Relaxed point defects in Mg2Ti3O8 (P63mc)

Each is one defect in a periodic cell, named by the atoms that it adds and removes. Nearby atoms may have rearranged, and its site needn't be the most stable one. Unless it was free, the lattice is the bulk crystal's, which may come from another functional.

One Mg vacancy (Mg11O48Ti18, charge -1, atomic moments summing to 0.8 μB), loosely relaxed in r2SCAN:
77
Lattice="-8.8731 -5.1229 0 0 -10.2458 0 -5.9154 0 9.3406" pbc="T T T"
O -7.116 -12.953 0.524
O -2.962 -10.07 0.46
O -8.885 -9.986 0.494
O -7.551 -7.769 0.459
O -4.306 -7.785 0.46
O -1.709 -7.804 0.493
O -5.942 -4.898 0.484
O -4.665 -2.648 0.482
O -1.328 -2.622 0.455
O -5.904 -10.256 0.624
O -8.852 -5.128 0.615
O -2.974 -5.119 0.594
Ti -7.401 -9.424 1.512
Ti -1.449 -9.367 1.504
Ti -2.904 -6.799 1.558
Ti -1.482 -4.332 1.554
Ti -5.879 -11.872 1.72
Ti -4.494 -9.351 1.659
Ti -8.935 -6.8 1.654
Ti -7.44 -4.348 1.709
Ti -4.394 -4.304 1.698
O -8.851 -13.681 2.532
O -7.365 -11.099 2.546
O -10.324 -5.951 2.549
O -4.426 -5.967 2.547
O -2.966 -3.423 2.53
O -10.399 -11.07 2.559
O -4.436 -11.054 2.591
O -5.924 -8.566 2.555
O -7.43 -5.998 2.59
O -8.881 -8.536 2.667
O -2.96 -8.532 2.667
O -5.901 -3.428 2.729
Mg -8.88 -11.949 3.639
Mg -5.907 -6.849 3.711
Mg -2.934 -1.707 3.667
Mg -8.855 -8.54 4.652
Mg -2.957 -8.534 4.65
Mg -5.905 -3.431 4.72
O -10.184 -12.71 5.117
O -7.56 -12.715 5.122
O -8.865 -10.439 5.122
O -10.503 -7.591 5.132
O -11.824 -5.31 5.133
O -4.257 -2.466 5.132
O -7.231 -7.596 5.175
O -4.591 -7.602 5.168
O -5.909 -5.322 5.169
O -11.835 -10.25 5.28
O -5.912 -10.239 5.283
O -8.855 -5.135 5.28
Ti -10.393 -11.089 6.257
Ti -7.362 -11.069 6.273
Ti -11.822 -8.586 6.276
Ti -10.305 -5.959 6.27
Ti -8.851 -3.463 6.254
Ti -4.471 -0.832 6.261
Ti -5.907 -8.55 6.364
Ti -7.401 -5.985 6.368
Ti -4.428 -5.971 6.357
O -13.322 -14.55 7.234
O -11.81 -11.932 7.222
O -13.28 -9.387 7.222
O -10.371 -9.412 7.2
O -7.379 -9.425 7.232
O -8.888 -6.804 7.238
O -10.316 -4.283 7.193
O -7.415 -4.265 7.219
O -5.914 -1.69 7.187
O -8.877 -11.959 7.329
O -11.823 -6.827 7.335
O -5.906 -6.837 7.309
Mg -11.792 -13.688 8.3
Mg -8.901 -8.55 8.343
Mg -5.92 -3.387 8.344
Mg -8.915 -11.961 9.332
Mg -11.844 -6.799 9.336

One Ti vacancy (Mg12O48Ti17, charge -4), loosely relaxed in r2SCAN:
77
Lattice="-8.8731 -5.1229 0 0 -10.2458 0 -5.9154 0 9.3406" pbc="T T T"
O -7.241 -12.926 0.515
O -8.878 -10.062 0.484
O -2.954 -10.053 0.489
O -7.555 -7.78 0.481
O -4.271 -7.756 0.522
O -1.631 -7.768 0.501
O -5.914 -4.956 0.496
O -4.6 -2.665 0.487
O -1.327 -2.65 0.486
O -5.915 -10.244 0.615
O -8.875 -5.123 0.62
O -2.962 -5.128 0.626
Ti -5.913 -11.922 1.617
Ti -7.368 -9.414 1.626
Ti -4.466 -9.405 1.617
Ti -1.447 -9.407 1.639
Ti -8.881 -6.8 1.61
Ti -4.406 -4.289 1.636
Ti -1.511 -4.279 1.622
Ti -2.957 -6.795 1.66
Ti -7.42 -4.295 1.651
O -8.866 -13.7 2.545
O -7.37 -11.097 2.519
O -4.461 -11.084 2.537
O -5.923 -8.572 2.545
O -10.326 -5.962 2.546
O -7.426 -5.98 2.547
O -2.956 -3.437 2.543
O -10.375 -11.074 2.552
O -4.408 -5.957 2.567
O -8.88 -8.533 2.67
O -2.965 -8.541 2.686
O -5.906 -3.424 2.688
Mg -8.886 -11.941 3.746
Mg -2.966 -1.691 3.746
Mg -5.936 -6.836 3.751
Mg -8.887 -8.533 4.744
Mg -11.841 -13.65 4.763
Mg -5.882 -3.434 4.771
O -10.113 -12.911 4.982
O -8.659 -10.395 4.983
O -10.51 -7.564 5.098
O -7.24 -7.614 5.119
O -4.622 -7.608 5.1
O -11.814 -5.294 5.115
O -5.984 -5.32 5.093
O -7.527 -2.483 5.108
O -4.299 -2.404 5.089
O -11.94 -10.182 5.224
O -5.907 -10.226 5.285
O -8.884 -5.14 5.284
Ti -7.524 -11.038 6.234
Ti -8.992 -3.333 6.232
Ti -11.71 -8.71 6.319
Ti -5.913 -8.583 6.285
Ti -10.311 -5.957 6.28
Ti -4.228 -5.993 6.318
Ti -7.389 -5.875 6.293
Ti -4.522 -0.909 6.287
O -13.364 -14.531 7.234
O -13.289 -9.404 7.241
O -7.382 -9.399 7.244
O -8.888 -6.774 7.237
O -10.343 -4.274 7.237
O -7.393 -4.306 7.238
O -5.881 -1.692 7.237
O -5.986 -6.855 7.338
O -11.844 -6.758 7.332
O -8.704 -12.05 7.354
O -12.049 -12.025 7.353
O -10.403 -9.167 7.36
Mg -11.856 -13.7 8.313
Mg -8.854 -8.496 8.315
Mg -5.912 -3.419 8.276
Mg -8.897 -11.94 9.247
Mg -11.825 -6.85 9.259
Mg -5.895 -6.833 9.268

One Ti vacancy (Mg12O48Ti17, charge -3, atomic moments summing to 0.8 μB), loosely relaxed in r2SCAN:
77
Lattice="-8.8731 -5.1229 0 0 -10.2458 0 -5.9154 0 9.3406" pbc="T T T"
O -7.235 -12.923 0.493
O -8.88 -10.057 0.479
O -2.951 -10.053 0.482
O -7.561 -7.78 0.475
O -4.271 -7.762 0.501
O -1.633 -7.767 0.497
O -5.914 -4.956 0.495
O -4.597 -2.669 0.482
O -1.328 -2.651 0.484
O -5.915 -10.246 0.612
O -8.876 -5.123 0.619
O -2.964 -5.124 0.625
Ti -5.914 -11.922 1.614
Ti -7.368 -9.412 1.625
Ti -4.465 -9.408 1.609
Ti -1.448 -9.41 1.638
Ti -8.879 -6.799 1.607
Ti -7.422 -4.291 1.65
Ti -4.408 -4.285 1.634
Ti -1.509 -4.278 1.619
Ti -2.957 -6.795 1.654
O -8.867 -13.692 2.54
O -10.38 -11.075 2.549
O -7.371 -11.097 2.517
O -4.461 -11.086 2.534
O -5.919 -8.571 2.541
O -10.325 -5.962 2.547
O -7.425 -5.974 2.547
O -4.404 -5.957 2.568
O -2.958 -3.447 2.552
O -8.875 -8.531 2.668
O -2.969 -8.543 2.68
O -5.912 -3.42 2.689
Mg -8.9 -11.932 3.738
Mg -5.924 -6.83 3.738
Mg -2.966 -1.703 3.733
Mg -11.846 -13.675 4.725
Mg -8.868 -8.516 4.71
Mg -5.908 -3.419 4.746
O -10.132 -12.905 4.993
O -8.675 -10.382 4.995
O -7.544 -12.718 5.113
O -10.514 -7.591 5.111
O -7.22 -7.605 5.121
O -4.6 -7.59 5.115
O -11.812 -5.315 5.116
O -5.945 -5.311 5.107
O -4.287 -2.442 5.105
O -11.866 -10.229 5.286
O -5.903 -10.229 5.28
O -8.879 -5.142 5.28
Ti -7.536 -11.033 6.23
Ti -9.001 -3.326 6.229
Ti -11.737 -8.653 6.327
Ti -5.922 -8.592 6.279
Ti -4.295 -5.997 6.326
Ti -10.309 -5.945 6.274
Ti -7.399 -5.873 6.301
Ti -4.529 -0.902 6.295
O -13.354 -14.533 7.227
O -13.282 -9.407 7.234
O -7.377 -9.388 7.242
O -8.882 -6.782 7.229
O -10.348 -4.283 7.236
O -7.392 -4.305 7.234
O -5.881 -1.693 7.232
O -11.838 -6.787 7.337
O -5.958 -6.845 7.345
O -12.043 -12 7.369
O -8.72 -12.041 7.35
O -10.418 -9.185 7.37
Mg -11.848 -13.723 8.331
Mg -8.832 -8.493 8.332
Mg -5.925 -3.412 8.29
Mg -8.893 -11.942 9.255
Mg -11.831 -6.845 9.278
Mg -5.902 -6.831 9.29

One interstitial O atom (Mg12O49Ti18, charge -2), loosely relaxed in r2SCAN:
79
Lattice="-8.8731 -5.1229 0 0 -10.2458 0 -5.9154 0 9.3406" pbc="T T T"
Mg -0.007 -6.834 0.003
Mg -5.844 -6.794 0.069
Mg -2.923 -1.819 0.206
O -1.138 -2.61 0.319
O -8.824 -10.046 0.389
O -4.245 -7.806 0.446
O -1.649 -7.782 0.439
O -7.25 -12.878 0.473
O -2.986 -10.095 0.461
O -7.466 -7.785 0.464
O -5.905 -10.235 0.61
O -8.849 -5.093 0.596
O -5.918 -4.915 0.573
O -4.647 -2.658 0.601
O -2.99 -5.094 0.682
Ti -1.441 -4.313 1.48
Ti -5.977 -11.909 1.588
Ti -4.406 -9.458 1.61
Ti -1.383 -9.336 1.613
Ti -8.895 -6.784 1.561
Ti -2.993 -6.754 1.59
Ti -7.354 -4.341 1.622
Ti -7.303 -9.346 1.655
Ti -4.308 -4.163 2.105
O -2.684 -3.089 2.165
O -10.355 -11.05 2.519
O -4.445 -6.088 2.526
O -10.294 -5.924 2.511
O -8.905 -13.655 2.563
O -4.483 -11.065 2.577
O -7.405 -11.032 2.556
O -5.881 -8.571 2.571
O -8.838 -8.531 2.644
O -7.425 -5.981 2.556
O -2.938 -8.547 2.668
O -6.089 -3.332 2.715
Mg -2.958 -1.594 3.646
Mg -8.865 -11.939 3.713
Mg -5.929 -6.868 3.706
O -4 -3.966 3.898
Mg -11.8 -13.621 4.656
Mg -8.888 -8.564 4.653
Mg -5.839 -3.435 4.693
O -10.568 -7.596 5.038
O -6.009 -5.374 5.115
O -10.133 -12.764 5.195
O -8.853 -10.457 5.189
O -7.244 -7.645 5.15
O -4.599 -7.614 5.168
O -11.785 -5.244 5.2
O -7.503 -2.469 5.207
O -4.363 -2.192 5.244
O -11.737 -10.589 5.261
O -8.886 -5.106 5.315
O -5.922 -10.221 5.354
Ti -11.989 -8.729 5.718
Ti -7.29 -11.144 6.332
Ti -6.004 -8.598 6.329
Ti -7.395 -5.904 6.258
Ti -8.9 -3.454 6.337
Ti -10.301 -11.031 6.431
Ti -4.333 -6.119 6.366
Ti -10.324 -5.992 6.364
Ti -4.371 -0.749 6.471
O -4.424 -4.279 6.958
O -10.467 -9.352 7.084
O -8.887 -6.855 7.186
O -7.384 -4.306 7.242
O -13.358 -14.417 7.304
O -7.401 -9.429 7.271
O -10.281 -4.306 7.313
O -5.87 -1.626 7.319
O -8.854 -11.984 7.44
O -11.815 -11.939 7.368
O -5.92 -6.822 7.36
O -11.799 -6.683 7.423
Mg -8.925 -8.559 8.328
Mg -5.783 -3.426 8.285
Mg -11.777 -13.69 8.458

One interstitial O atom (Mg12O49Ti18, charge -1, atomic moments summing to 0.9 μB), loosely relaxed in r2SCAN:
79
Lattice="-8.8731 -5.1229 0 0 -10.2458 0 -5.9154 0 9.3406" pbc="T T T"
Mg -8.859 -11.96 0.02
Mg -2.931 -1.77 0.138
O -8.825 -10.044 0.397
O -1.184 -2.617 0.355
O -7.224 -12.888 0.484
O -2.984 -10.062 0.457
O -7.485 -7.775 0.458
O -4.254 -7.754 0.468
O -1.645 -7.767 0.451
O -5.899 -10.228 0.609
O -8.832 -5.09 0.599
O -5.892 -4.935 0.566
O -4.617 -2.67 0.581
O -2.985 -5.086 0.663
Ti -1.423 -4.323 1.488
Ti -5.974 -11.894 1.593
Ti -4.4 -9.445 1.62
Ti -7.292 -9.333 1.646
Ti -1.374 -9.328 1.616
Ti -8.891 -6.78 1.562
Ti -2.989 -6.748 1.577
Ti -7.342 -4.35 1.63
Ti -4.316 -4.156 1.979
O -2.739 -3.182 2.287
O -10.337 -11.055 2.506
O -10.305 -5.925 2.494
O -8.878 -13.662 2.559
O -4.463 -11.058 2.556
O -7.385 -11.037 2.552
O -5.88 -8.556 2.57
O -8.842 -8.529 2.636
O -7.424 -5.979 2.564
O -4.384 -5.977 2.605
O -2.934 -8.529 2.665
O -6.004 -3.357 2.716
Mg -2.928 -1.563 3.649
Mg -8.865 -11.941 3.715
Mg -5.925 -6.858 3.713
O -4.013 -3.988 4.113
Mg -8.888 -8.57 4.639
Mg -11.807 -13.608 4.654
Mg -5.9 -3.461 4.741
O -10.549 -7.585 5.042
O -6.025 -5.39 5.136
O -4.365 -2.207 5.102
O -10.144 -12.76 5.195
O -8.86 -10.454 5.19
O -7.247 -7.659 5.166
O -4.597 -7.601 5.175
O -11.794 -5.236 5.173
O -7.531 -2.471 5.192
O -11.729 -10.552 5.292
O -5.929 -10.213 5.336
O -8.886 -5.122 5.313
Ti -11.981 -8.682 5.85
Ti -7.291 -11.168 6.32
Ti -6.04 -8.591 6.338
Ti -10.309 -6.035 6.332
Ti -7.398 -5.894 6.293
Ti -8.948 -3.472 6.335
Ti -10.292 -11.018 6.432
Ti -4.332 -6.126 6.37
Ti -4.383 -0.712 6.378
O -4.448 -4.27 6.985
O -10.449 -9.351 7.129
O -8.893 -6.852 7.208
O -7.401 -4.296 7.248
O -13.345 -14.466 7.291
O -7.394 -9.444 7.284
O -11.834 -6.797 7.315
O -10.31 -4.335 7.299
O -5.857 -1.657 7.259
O -8.851 -11.987 7.426
O -11.814 -11.936 7.369
O -5.922 -6.839 7.375
Mg -8.919 -8.553 8.337
Mg -5.813 -3.416 8.29
Mg -11.779 -13.694 8.444
Mg -11.785 -6.805 9.307

One interstitial Ti atom (Mg12O48Ti19, charge +4), loosely relaxed in r2SCAN:
79
Lattice="-8.8731 -5.1229 0 0 -10.2458 0 -5.9154 0 9.3406" pbc="T T T"
Mg -5.937 -6.776 0.007
O -4.36 -2.805 0.314
O -1.553 -2.805 0.318
O -7.177 -12.829 0.506
O -8.882 -10.014 0.538
O -2.952 -9.983 0.472
O -7.623 -7.705 0.501
O -4.277 -7.732 0.469
O -1.63 -7.734 0.483
O -5.908 -4.891 0.54
O -5.96 -10.211 0.615
O -8.827 -5.082 0.638
O -2.961 -5.093 0.55
Mg -2.958 -1.599 1.094
Ti -7.344 -9.315 1.597
Ti -4.475 -9.346 1.552
Ti -1.445 -9.339 1.561
Ti -2.968 -6.812 1.62
Ti -7.442 -4.188 1.624
Ti -6.024 -11.816 1.71
Ti -8.765 -6.696 1.722
Ti -4.48 -4.296 1.752
Ti -1.441 -4.281 1.764
O -4.377 -11.125 2.424
O -10.41 -6.007 2.432
O -8.876 -13.629 2.545
O -5.907 -8.508 2.523
O -2.957 -3.357 2.526
O -10.425 -11.051 2.577
O -7.344 -11.001 2.622
O -2.969 -8.501 2.642
O -7.432 -5.895 2.628
O -4.377 -5.941 2.586
O -8.888 -8.485 2.701
O -5.884 -3.349 2.686
Mg -8.894 -11.855 3.653
Mg -5.909 -6.833 3.723
Mg -2.934 -1.701 3.817
Mg -3.028 -8.562 4.635
Mg -8.865 -8.598 4.738
Mg -5.85 -3.423 4.7
O -10.24 -12.743 5.044
O -7.525 -12.74 5.041
O -8.88 -10.492 5.214
O -10.487 -7.608 5.2
O -7.246 -7.6 5.172
O -4.632 -7.604 5.158
O -11.801 -5.303 5.205
O -5.936 -5.307 5.184
O -8.88 -5.212 5.222
O -4.235 -2.474 5.183
O -11.817 -10.263 5.334
O -5.915 -10.272 5.321
Ti -8.883 -3.44 5.823
Ti -5.875 -8.622 6.327
Ti -10.32 -6.057 6.302
Ti -7.414 -6.054 6.255
Ti -4.395 -5.996 6.292
Ti -4.478 -0.861 6.315
Ti -10.373 -11.093 6.411
Ti -7.373 -11.091 6.397
Ti -11.862 -8.622 6.357
O -11.841 -11.967 7.232
O -5.913 -1.722 7.232
O -13.339 -14.549 7.268
O -8.871 -12.173 7.273
O -10.382 -9.451 7.284
O -13.291 -9.433 7.256
O -7.37 -9.442 7.254
O -8.862 -6.797 7.26
O -10.201 -4.272 7.319
O -7.547 -4.268 7.314
O -11.814 -6.836 7.377
O -5.931 -6.84 7.352
Mg -11.864 -13.656 8.346
Mg -8.866 -8.535 8.333
Mg -5.885 -3.413 8.342
Ti -8.871 -3.683 8.565
Mg -14.772 -11.896 9.32

O in place of one Mg atom (Mg11O49Ti18, charge +2), loosely relaxed in r2SCAN:
78
Lattice="-8.8731 -5.1229 0 0 -10.2458 0 -5.9154 0 9.3406" pbc="T T T"
O -8.88 -12.317 0.086
O -7.761 -12.941 0.406
O -1.126 -7.814 0.408
O -8.88 -9.967 0.492
O -2.868 -9.955 0.489
O -7.542 -7.759 0.454
O -4.163 -7.686 0.466
O -6.025 -4.825 0.489
O -4.727 -2.559 0.468
O -1.351 -2.635 0.454
O -5.86 -10.247 0.637
O -3.031 -5.118 0.639
O -8.884 -5.182 0.695
Ti -8.882 -6.897 1.52
Ti -7.393 -9.455 1.566
Ti -4.48 -9.276 1.577
Ti -1.491 -4.332 1.567
Ti -4.409 -4.149 1.582
Ti -5.763 -11.801 1.813
Ti -1.449 -9.578 1.8
Ti -3.122 -6.678 1.807
Ti -7.439 -4.449 1.801
O -10.404 -11.091 2.531
O -7.357 -11.09 2.534
O -5.891 -8.501 2.484
O -2.999 -3.38 2.491
O -4.398 -10.985 2.622
O -10.326 -6.037 2.626
O -7.433 -6.037 2.617
O -4.488 -5.861 2.613
O -8.883 -13.761 2.652
O -8.881 -8.568 2.65
O -2.922 -8.475 2.656
O -5.966 -3.349 2.666
Mg -8.88 -11.964 3.693
Mg -5.944 -6.865 3.751
Mg -2.942 -1.748 3.759
Mg -11.836 -13.676 4.706
Mg -8.883 -8.548 4.657
Mg -5.921 -3.423 4.724
O -10.194 -12.72 5.134
O -7.566 -12.708 5.136
O -8.888 -10.442 5.133
O -7.249 -7.612 5.136
O -4.603 -7.603 5.113
O -11.823 -5.324 5.149
O -5.929 -5.32 5.135
O -4.278 -2.468 5.144
O -10.516 -7.614 5.163
O -5.92 -10.268 5.273
O -11.835 -10.248 5.271
O -8.881 -5.134 5.282
Ti -10.398 -11.1 6.254
Ti -7.373 -11.09 6.28
Ti -11.838 -8.593 6.309
Ti -5.925 -8.576 6.281
Ti -10.321 -5.976 6.283
Ti -7.429 -5.978 6.309
Ti -4.418 -5.973 6.297
Ti -8.868 -3.462 6.285
Ti -4.476 -0.846 6.287
O -13.341 -14.531 7.22
O -11.846 -11.946 7.211
O -13.297 -9.413 7.211
O -10.411 -9.44 7.241
O -7.375 -9.411 7.222
O -8.875 -6.814 7.236
O -5.92 -6.848 7.241
O -10.31 -4.301 7.228
O -7.429 -4.285 7.212
O -5.924 -1.679 7.216
O -8.89 -11.953 7.34
O -11.831 -6.835 7.355
Mg -11.804 -13.691 8.232
Mg -8.916 -8.574 8.229
Mg -5.925 -3.424 8.272
Mg -8.91 -11.878 9.306
Mg -11.814 -6.752 9.32

O in place of one Mg atom (Mg11O49Ti18, charge -2), loosely relaxed in r2SCAN:
78
Lattice="-8.8731 -5.1229 0 0 -10.2458 0 -5.9154 0 9.3406" pbc="T T T"
O -0.859 -5.646 0.074
O -8.607 -9.912 0.299
O -1.284 -2.693 0.421
O -7.19 -12.958 0.504
O -2.992 -10.137 0.465
O -1.758 -7.886 0.541
O -7.499 -7.787 0.496
O -4.306 -7.826 0.502
O -5.944 -4.97 0.462
O -4.592 -2.695 0.463
O -8.876 -5.153 0.615
O -3.125 -5.206 0.612
O -5.882 -10.251 0.651
Ti -1.435 -4.481 1.442
Ti -6.071 -11.964 1.544
Ti -1.385 -9.302 1.587
Ti -3.063 -6.832 1.646
Ti -7.396 -4.356 1.589
Ti -4.374 -9.576 1.66
Ti -7.24 -9.311 1.723
Ti -8.953 -6.822 1.661
Ti -4.362 -4.245 1.677
O -10.335 -6.014 2.549
O -2.918 -3.486 2.503
O -8.852 -13.725 2.586
O -4.464 -11.163 2.575
O -10.434 -11.098 2.586
O -7.389 -11.05 2.559
O -5.85 -8.596 2.648
O -7.44 -6.003 2.57
O -4.448 -5.979 2.618
O -8.852 -8.577 2.658
O -2.964 -8.594 2.713
O -5.933 -3.439 2.69
Mg -8.888 -11.946 3.616
Mg -2.937 -1.759 3.64
Mg -5.932 -6.819 3.723
Mg -8.855 -8.536 4.64
Mg -11.825 -13.665 4.676
Mg -5.913 -3.427 4.661
O -10.177 -12.707 5.12
O -7.554 -12.702 5.102
O -8.854 -10.43 5.131
O -10.49 -7.592 5.129
O -11.804 -5.326 5.12
O -4.252 -2.48 5.116
O -7.233 -7.588 5.191
O -4.58 -7.593 5.156
O -5.9 -5.309 5.181
O -11.807 -10.255 5.279
O -5.904 -10.232 5.268
O -8.836 -5.148 5.299
Ti -8.842 -3.458 6.221
Ti -4.46 -0.827 6.236
Ti -10.385 -11.1 6.293
Ti -7.367 -11.053 6.255
Ti -11.801 -8.579 6.268
Ti -4.415 -5.961 6.313
Ti -10.3 -5.947 6.272
Ti -5.898 -8.539 6.355
Ti -7.382 -5.978 6.457
O -13.301 -14.552 7.205
O -11.797 -11.933 7.227
O -13.252 -9.378 7.192
O -10.358 -9.412 7.21
O -7.365 -9.423 7.232
O -10.321 -4.275 7.179
O -7.389 -4.216 7.184
O -5.893 -1.662 7.174
O -8.855 -11.957 7.324
O -5.863 -6.852 7.29
O -11.814 -6.836 7.324
O -8.878 -6.798 7.268
Mg -5.843 -3.308 8.3
Mg -11.818 -13.689 8.37
Mg -8.894 -8.568 8.391
Mg -11.805 -6.843 9.328
Mg -8.863 -1.776 9.336

O in place of one Mg atom (Mg11O49Ti18, charge -4), loosely relaxed in r2SCAN:
78
Lattice="-8.8731 -5.1229 0 0 -10.2458 0 -5.9154 0 9.3406" pbc="T T T"
Mg -8.875 -11.955 0.054
Mg -2.96 -1.709 0.078
O -2.967 -10.053 0.414
O -7.546 -7.775 0.415
O -4.286 -7.772 0.418
O -5.918 -4.95 0.417
O -4.601 -2.673 0.412
O -1.307 -2.651 0.41
O -7.247 -12.91 0.469
O -5.865 -10.214 0.543
O -8.866 -10.067 0.47
O -1.642 -7.767 0.474
O -8.869 -5.181 0.545
O -3.013 -5.103 0.541
Ti -4.452 -9.393 1.545
Ti -8.867 -6.823 1.541
Ti -4.432 -4.282 1.541
Ti -5.924 -11.886 1.618
Ti -7.335 -9.428 1.631
Ti -1.424 -9.424 1.623
Ti -2.961 -6.765 1.636
Ti -7.457 -4.306 1.634
Ti -1.534 -4.308 1.618
O -8.879 -13.854 2.529
O -4.419 -11.079 2.51
O -7.24 -11.016 2.527
O -5.882 -8.548 2.54
O -10.343 -6.007 2.509
O -7.419 -6.008 2.534
O -4.45 -5.946 2.536
O -1.641 -5.88 2.526
O -2.99 -3.413 2.507
O -8.876 -8.536 2.658
O -2.963 -8.541 2.662
O -5.913 -3.427 2.656
O -8.818 -11.923 3.478
Mg -5.916 -6.833 3.674
Mg -2.958 -1.709 3.659
Mg -8.867 -8.533 4.624
Mg -2.956 -8.533 4.63
Mg -5.91 -3.423 4.621
O -10.532 -7.63 5.109
O -7.208 -7.629 5.134
O -4.572 -7.551 5.128
O -11.782 -5.306 5.108
O -5.956 -5.311 5.132
O -4.297 -2.429 5.111
O -11.806 -10.265 5.296
O -5.941 -10.256 5.298
O -8.861 -5.095 5.296
O -10.269 -12.76 5.383
O -8.866 -10.308 5.418
O -7.439 -2.533 5.427
Ti -10.354 -11.103 6.308
Ti -7.397 -11.096 6.312
Ti -11.79 -8.584 6.299
Ti -5.938 -8.584 6.317
Ti -4.386 -5.977 6.313
Ti -10.329 -5.92 6.29
Ti -7.419 -5.933 6.322
Ti -8.868 -3.416 6.31
Ti -4.496 -0.864 6.295
O -13.287 -14.506 7.163
O -13.325 -9.378 7.165
O -8.877 -6.851 7.166
O -11.896 -11.874 7.314
O -10.454 -9.363 7.306
O -7.28 -9.368 7.327
O -11.828 -6.828 7.323
O -10.328 -4.364 7.295
O -7.433 -4.38 7.331
O -5.832 -1.627 7.312
O -8.877 -11.952 7.433
O -5.911 -6.829 7.364
Mg -11.848 -13.661 8.356
Mg -8.864 -8.527 8.358
Mg -5.909 -3.43 8.354
Mg -11.832 -6.832 9.314

O in place of one Mg atom (Mg11O49Ti18, charge +1, atomic moments summing to 0.9 μB), loosely relaxed in r2SCAN:
78
Lattice="-8.8731 -5.1229 0 0 -10.2458 0 -5.9154 0 9.3406" pbc="T T T"
O -8.886 -12.336 0.23
O -7.72 -13.014 0.438
O -1.18 -7.885 0.444
O -2.884 -9.973 0.497
O -8.881 -9.923 0.479
O -7.537 -7.741 0.452
O -4.158 -7.7 0.462
O -6.01 -4.843 0.495
O -4.731 -2.574 0.463
O -1.356 -2.617 0.453
O -5.872 -10.248 0.623
O -3.015 -5.122 0.621
O -8.885 -5.189 0.695
Ti -7.404 -9.449 1.542
Ti -8.88 -6.879 1.535
Ti -1.48 -4.324 1.542
Ti -4.486 -9.291 1.581
Ti -4.4 -4.169 1.58
Ti -5.807 -11.811 1.791
Ti -1.444 -9.558 1.798
Ti -3.078 -6.688 1.785
Ti -7.447 -4.429 1.798
O -10.396 -11.076 2.539
O -7.365 -11.076 2.539
O -5.888 -8.499 2.477
O -3.004 -3.379 2.485
O -4.428 -11.007 2.609
O -8.882 -8.57 2.648
O -10.326 -6.036 2.626
O -7.432 -6.036 2.615
O -4.459 -5.884 2.6
O -8.883 -13.786 2.683
O -2.934 -8.483 2.665
O -5.954 -3.357 2.669
Mg -8.882 -11.963 3.686
Mg -5.94 -6.86 3.739
Mg -2.945 -1.747 3.744
Mg -8.881 -8.548 4.649
Mg -11.838 -13.674 4.708
Mg -5.919 -3.417 4.717
O -10.197 -12.715 5.134
O -7.569 -12.71 5.131
O -8.888 -10.441 5.127
O -7.251 -7.609 5.13
O -4.602 -7.598 5.108
O -11.822 -5.325 5.139
O -5.929 -5.311 5.123
O -4.273 -2.47 5.138
O -10.514 -7.61 5.158
O -5.921 -10.262 5.262
O -11.83 -10.241 5.276
O -8.884 -5.129 5.284
Ti -10.404 -11.096 6.261
Ti -7.372 -11.08 6.268
Ti -11.833 -8.59 6.308
Ti -5.926 -8.559 6.288
Ti -10.311 -5.971 6.282
Ti -7.41 -5.975 6.32
Ti -4.438 -5.972 6.307
Ti -8.873 -3.462 6.28
Ti -4.479 -0.836 6.274
O -13.337 -14.534 7.201
O -11.847 -11.941 7.209
O -13.298 -9.404 7.211
O -10.398 -9.43 7.244
O -7.375 -9.415 7.208
O -8.872 -6.809 7.235
O -5.919 -6.837 7.228
O -10.325 -4.291 7.226
O -7.426 -4.276 7.212
O -5.923 -1.676 7.205
O -8.888 -11.951 7.34
O -11.83 -6.83 7.352
Mg -11.84 -13.684 8.255
Mg -8.878 -8.566 8.256
Mg -5.925 -3.4 8.279
Mg -8.921 -11.883 9.311
Mg -11.802 -6.757 9.324

O in place of one Mg atom (Mg11O49Ti18, charge -1, atomic moments summing to 0.9 μB), loosely relaxed in r2SCAN:
78
Lattice="-8.8731 -5.1229 0 0 -10.2458 0 -5.9154 0 9.3406" pbc="T T T"
O -0.856 -5.643 0.061
O -8.631 -10.08 0.295
O -1.266 -2.754 0.425
O -7.192 -12.959 0.504
O -2.984 -10.13 0.452
O -7.519 -7.851 0.49
O -1.743 -7.858 0.521
O -4.305 -7.805 0.488
O -5.931 -4.973 0.469
O -4.589 -2.688 0.478
O -8.873 -5.154 0.609
O -3.109 -5.168 0.624
O -5.895 -10.231 0.661
Ti -6.073 -11.952 1.543
Ti -4.355 -9.594 1.648
Ti -1.384 -9.299 1.574
Ti -3.087 -6.848 1.615
Ti -1.518 -4.413 1.587
Ti -7.402 -4.343 1.587
Ti -8.944 -6.815 1.66
Ti -4.407 -4.26 1.654
Ti -7.211 -9.292 1.778
O -10.344 -6.017 2.523
O -7.435 -6.019 2.546
O -2.915 -3.494 2.535
O -8.857 -13.727 2.574
O -4.453 -11.16 2.568
O -10.395 -11.104 2.555
O -7.389 -11.049 2.563
O -4.442 -5.975 2.605
O -8.864 -8.582 2.672
O -5.839 -8.583 2.667
O -2.963 -8.583 2.694
O -5.941 -3.433 2.685
Mg -8.876 -11.957 3.643
Mg -5.919 -6.806 3.73
Mg -2.933 -1.74 3.663
Mg -11.82 -13.661 4.673
Mg -8.858 -8.537 4.669
Mg -5.908 -3.417 4.666
O -10.173 -12.71 5.131
O -7.551 -12.708 5.12
O -8.856 -10.435 5.132
O -10.494 -7.587 5.13
O -11.803 -5.318 5.122
O -4.253 -2.471 5.116
O -7.227 -7.583 5.166
O -4.576 -7.586 5.155
O -5.902 -5.302 5.162
O -11.806 -10.256 5.281
O -5.902 -10.227 5.266
O -8.844 -5.135 5.288
Ti -4.46 -0.824 6.232
Ti -10.382 -11.099 6.295
Ti -7.359 -11.046 6.256
Ti -11.801 -8.58 6.264
Ti -4.416 -5.965 6.326
Ti -10.301 -5.944 6.285
Ti -8.839 -3.457 6.251
Ti -5.886 -8.538 6.356
Ti -7.391 -5.981 6.376
O -13.302 -14.543 7.21
O -11.802 -11.925 7.236
O -13.26 -9.376 7.195
O -10.36 -9.408 7.209
O -7.364 -9.412 7.224
O -8.873 -6.799 7.244
O -10.315 -4.276 7.199
O -7.386 -4.246 7.208
O -5.893 -1.65 7.186
O -8.847 -11.959 7.333
O -11.819 -6.83 7.325
O -5.877 -6.841 7.278
Mg -5.846 -3.308 8.269
Mg -11.816 -13.681 8.355
Mg -8.883 -8.555 8.357
Mg -11.837 -6.857 9.316
Mg -8.84 -1.789 9.333
